Relaxed structures from a DFT study of gaseous SeHPh; name: hydrido(phenyl)selenium

They can include metastable forms and fragments. An ion may have rearranged or come apart. Learned potentials proposed many of the starting structures.

The neutral form of SeHPh (6 C, 6 H and 1 Se atoms, singlet), relaxed in ωB97X-D3(BJ):
13
pbc="F F F"
Se 0.256 -1.016 2.787
H -1.188 -1.157 2.989
C -1.101 -0.161 0.361
C -1.132 0.32 -0.949
C 0.055 0.602 -1.627
C 1.278 0.401 -0.985
C 1.317 -0.081 0.323
C 0.126 -0.364 1.001
H -2.037 -0.378 0.883
H -2.096 0.475 -1.442
H 0.027 0.979 -2.653
H 2.215 0.62 -1.506
H 2.28 -0.238 0.818

The cation of SeHPh (6 C, 6 H and 1 Se atoms, charge +1, doublet), relaxed in ωB97X-D3(BJ):
13
pbc="F F F"
Se 2.899 0.126 -0.105
H 3.108 -1.329 -0.158
C 0.397 1.327 0.026
C -0.983 1.348 0.079
C -1.702 0.136 0.069
C -1.038 -1.106 0.005
C 0.34 -1.15 -0.05
C 1.073 0.072 -0.04
H 0.968 2.259 0.033
H -1.516 2.3 0.129
H -2.794 0.159 0.114
H -1.615 -2.034 -0.003
H 0.863 -2.108 -0.1

The neutral form of SePh (6 C, 5 H and 1 Se atoms, doublet), relaxed in ωB97X-D3(BJ):
12
pbc="F F F"
Se -0.762 -0.996 -2.943
C 0.64 -1.106 -0.469
C 0.968 -0.673 0.805
C 0.346 0.453 1.339
C -0.605 1.147 0.597
C -0.937 0.718 -0.678
C -0.317 -0.415 -1.226
H 1.117 -1.981 -0.897
H 1.709 -1.211 1.386
H 0.604 0.79 2.337
H -1.087 2.024 1.015
H -1.676 1.249 -1.267

The cation of SePh (6 C, 5 H and 1 Se atoms, charge +1, triplet), relaxed in ωB97X-D3(BJ):
12
pbc="F F F"
Se -0.736 -0.987 -2.887
C 0.665 -1.124 -0.465
C 0.978 -0.68 0.796
C 0.336 0.451 1.32
C -0.627 1.15 0.58
C -0.958 0.731 -0.685
C -0.31 -0.415 -1.216
H 1.151 -1.998 -0.883
H 1.721 -1.204 1.386
H 0.591 0.792 2.318
H -1.109 2.022 1.005
H -1.701 1.261 -1.27

The anion of SePh (6 C, 5 H and 1 Se atoms, charge -1, singlet), relaxed in ωB97X-D3(BJ):
12
pbc="F F F"
Se -0.774 -1.013 -2.993
C 0.634 -1.091 -0.469
C 0.965 -0.659 0.808
C 0.353 0.462 1.363
C -0.601 1.137 0.605
C -0.929 0.705 -0.673
C -0.324 -0.424 -1.253
H 1.119 -1.965 -0.89
H 1.713 -1.205 1.379
H 0.611 0.8 2.362
H -1.096 2.014 1.016
H -1.672 1.241 -1.254
